Relaxed structures: Nb2Co

Films of Nb2Co with (101) faces were cut to different thicknesses. Each has the bulk's composition, and bare surfaces. The in-plane lattice was held at the bulk's, and all atoms relaxed.

Nb2Co (I4/mcm), relaxed in r2SCAN+rVV10:
{"group": "I4/mcm", "cell": {"a": 6.063, "c": 4.987}, "sites": [["Co", "4a", 0, 0, 0.25], ["Nb", "8h", 0.16, 0.34, 0]]}

The (101) surface of Nb2Co (I4/mcm), 3.8 Å film, relaxed in r2SCAN:
6
Lattice="4.9724 -0.0065 0 -1.2506 4.8125 0 0 0 15.6048" pbc="T T F"
Nb 1.819 3.527 6.772
Co -0.566 4.602 6.955
Nb 4.209 1.785 7.113
Nb 2.004 1.092 8.492
Co 0.556 3.094 8.65
Nb 3.143 4.162 8.833

The (101) surface of Nb2Co (I4/mcm), 3.8 Å film, relaxed in PBEsol:
6
Lattice="4.94 0.0002 0 -1.2359 4.7829 0 0 0 15.6048" pbc="T T F"
Nb 1.826 3.504 6.771
Co -0.553 4.562 6.951
Nb 4.18 1.782 7.126
Nb 1.996 1.087 8.479
Co 0.554 3.09 8.654
Nb 3.115 4.147 8.834

The (101) surface of Nb2Co (I4/mcm), 3.8 Å film, relaxed in r2SCAN+rVV10:
6
Lattice="4.9593 -0.0064 0 -1.2472 4.7999 0 0 0 15.6048" pbc="T T F"
Nb 1.814 3.516 6.769
Co -0.561 4.589 6.953
Nb 4.197 1.78 7.109
Nb 1.999 1.09 8.496
Co 0.551 3.087 8.651
Nb 3.135 4.154 8.836

The (101) surface of Nb2Co (I4/mcm), 5.7 Å film, relaxed in r2SCAN:
9
Lattice="4.9724 -0.0065 0 -1.2506 4.8125 0 0 0 17.5184" pbc="T T F"
Nb 1.738 3.81 6.641
Co -0.718 4.257 6.864
Nb 4.298 1.737 7.245
Nb 1.949 1.166 8.418
Co 0.625 3.375 8.759
Nb 3.127 4.097 9.1
Nb 4.343 1.703 10.273
Co 1.815 2.295 10.654
Nb 0.768 4.561 10.877

The (101) surface of Nb2Co (I4/mcm), 5.7 Å film, relaxed in PBEsol:
9
Lattice="4.94 0.0002 0 -1.2359 4.7829 0 0 0 17.5184" pbc="T T F"
Nb 1.762 3.773 6.667
Co -0.685 4.216 6.868
Nb 4.276 1.723 7.268
Nb 1.935 1.159 8.406
Co 0.627 3.358 8.759
Nb 3.111 4.075 9.112
Nb 4.306 1.699 10.25
Co 1.786 2.302 10.65
Nb 0.745 4.562 10.851

The (101) surface of Nb2Co (I4/mcm), 5.7 Å film, relaxed in r2SCAN+rVV10:
9
Lattice="4.9593 -0.0064 0 -1.2472 4.7999 0 0 0 17.5184" pbc="T T F"
Nb 1.736 3.791 6.638
Co -0.713 4.251 6.867
Nb 4.287 1.733 7.242
Nb 1.943 1.162 8.419
Co 0.623 3.365 8.759
Nb 3.118 4.086 9.1
Nb 4.332 1.698 10.276
Co 1.815 2.294 10.652
Nb 0.756 4.549 10.881

The (101) surface of Nb2Co (I4/mcm), 7.7 Å film, relaxed in r2SCAN:
12
Lattice="4.9724 -0.0065 0 -1.2506 4.8125 0 0 0 19.4319" pbc="T T F"
Nb 1.698 3.856 6.62
Co -0.741 4.308 6.875
Nb 4.302 1.769 7.229
Nb 1.957 1.135 8.451
Co 0.65 3.31 8.696
Nb 3.137 4.05 9.083
Nb 4.316 1.71 10.349
Co 1.831 2.457 10.736
Nb 0.523 4.632 10.981
Nb 3.151 3.991 12.203
Co 3.222 1.459 12.557
Nb 0.783 1.911 12.812

The (101) surface of Nb2Co (I4/mcm), 7.7 Å film, relaxed in PBEsol:
12
Lattice="4.94 0.0002 0 -1.2359 4.7829 0 0 0 19.4319" pbc="T T F"
Nb 1.727 3.77 6.651
Co -0.696 4.24 6.881
Nb 4.279 1.738 7.264
Nb 1.939 1.119 8.447
Co 0.646 3.302 8.73
Nb 3.115 4.03 9.096
Nb 4.298 1.707 10.336
Co 1.827 2.435 10.702
Nb 0.533 4.618 10.985
Nb 3.134 3.999 12.168
Co 3.168 1.496 12.55
Nb 0.746 1.966 12.78

The (101) surface of Nb2Co (I4/mcm), 7.7 Å film, relaxed in r2SCAN+rVV10:
12
Lattice="4.9593 -0.0064 0 -1.2472 4.7999 0 0 0 19.4319" pbc="T T F"
Nb 1.697 3.831 6.619
Co -0.735 4.291 6.876
Nb 4.291 1.76 7.23
Nb 1.95 1.131 8.451
Co 0.646 3.304 8.703
Nb 3.126 4.04 9.086
Nb 4.308 1.706 10.346
Co 1.828 2.448 10.729
Nb 0.524 4.621 10.981
Nb 3.143 3.985 12.202
Co 3.209 1.46 12.556
Nb 0.777 1.921 12.813

The (101) surface of Nb2Co (I4/mcm), 9.6 Å film, relaxed in r2SCAN:
15
Lattice="4.9724 -0.0065 0 -1.2506 4.8125 0 0 0 21.3454" pbc="T T F"
Nb 1.707 3.787 6.612
Co -0.728 4.308 6.867
Nb 4.285 1.759 7.223
Nb 1.958 1.146 8.405
Co 0.636 3.337 8.702
Nb 3.124 4.051 9.088
Nb 4.349 1.714 10.342
Co 1.868 2.407 10.673
Nb 0.576 4.636 11.003
Nb 3.145 4.035 12.257
Co 3.076 1.447 12.643
Nb 0.624 2.179 12.941
Nb 0.635 4.585 14.123
Co 4.358 0.37 14.479
Nb 3.244 2.597 14.733

The (101) surface of Nb2Co (I4/mcm), 9.6 Å film, relaxed in PBEsol:
15
Lattice="4.94 0.0002 0 -1.2359 4.7829 0 0 0 21.3454" pbc="T T F"
Nb 1.744 3.727 6.652
Co -0.681 4.25 6.886
Nb 4.276 1.731 7.264
Nb 1.958 1.133 8.414
Co 0.642 3.32 8.734
Nb 3.116 4.032 9.105
Nb 4.332 1.712 10.341
Co 1.862 2.399 10.673
Nb 0.578 4.619 11.004
Nb 3.129 4.022 12.241
Co 3.059 1.449 12.611
Nb 0.612 2.175 12.931
Nb 0.61 4.57 14.082
Co 4.29 0.401 14.459
Nb 3.177 2.617 14.694

The (101) surface of Nb2Co (I4/mcm), 9.6 Å film, relaxed in r2SCAN+rVV10:
15
Lattice="4.9593 -0.0064 0 -1.2472 4.7999 0 0 0 21.3454" pbc="T T F"
Nb 1.707 3.769 6.613
Co -0.722 4.297 6.871
Nb 4.275 1.752 7.225
Nb 1.954 1.142 8.409
Co 0.634 3.329 8.708
Nb 3.116 4.041 9.092
Nb 4.339 1.71 10.342
Co 1.864 2.402 10.673
Nb 0.574 4.626 11.003
Nb 3.137 4.024 12.254
Co 3.07 1.443 12.637
Nb 0.621 2.174 12.936
Nb 0.632 4.574 14.121
Co 4.345 0.373 14.474
Nb 3.227 2.592 14.733
